Relaxed surfaces of CsScTe2 (R-3m)

Miller indices refer to the conventional cell with roughly a = 4.2 Å, c = 27.2 Å. A slab's termination, or an adsorbate's site, needn't be the most stable one. Unless it was free, the lattice is the bulk crystal's, which may come from another functional.

A (10-17) slab (12 Cs, 12 Sc and 24 Te atoms), relaxed in r2SCAN+rVV10:
48
Lattice="8.6317 0 0 -2.1579 12.3805 0 0 0 32.2973" pbc="T T F"
Cs 6.473 11.869 8.037
Te 0.039 9.386 9.299
Te 4.277 9.387 9.3
Te -0.008 5.505 9.693
Te 4.325 5.53 9.702
Sc 2.154 7.444 9.882
Sc 6.478 7.479 9.881
Cs 2.205 2.601 10.687
Cs 6.428 2.594 10.687
Te 6.475 12.178 11.849
Te 2.157 12.16 11.888
Sc 4.305 10.193 12.146
Sc 0.011 10.193 12.15
Te 2.157 8.173 12.584
Te 6.475 8.189 12.582
Cs -0.004 5.232 13.483
Cs 4.32 5.246 13.496
Te 2.16 2.405 14.562
Te 6.472 2.405 14.558
Sc -0.002 0.411 14.812
Sc 4.318 0.395 14.802
Te 4.326 10.778 15.05
Te -0.01 10.782 15.053
Cs 6.477 7.89 16.147
Cs 2.154 7.907 16.15
Te 0.01 5.016 17.245
Te 4.306 5.019 17.247
Sc 2.16 3.005 17.485
Sc 6.472 3.022 17.495
Te -0.002 1.012 17.735
Te 4.318 1.012 17.739
Cs 0.004 10.565 18.815
Cs 4.312 10.552 18.801
Te 2.156 7.609 19.715
Te 6.475 7.624 19.714
Sc -0.011 5.604 20.147
Sc 4.327 5.604 20.151
Te 2.157 3.62 20.449
Te 6.475 3.638 20.409
Cs -0.047 0.816 21.61
Cs 4.362 0.823 21.61
Sc 2.154 8.318 22.416
Sc 6.478 8.354 22.416
Te 0.008 10.293 22.604
Te 4.307 10.267 22.595
Te -0.039 6.411 22.999
Te 4.355 6.41 22.998
Cs 2.158 3.929 24.26
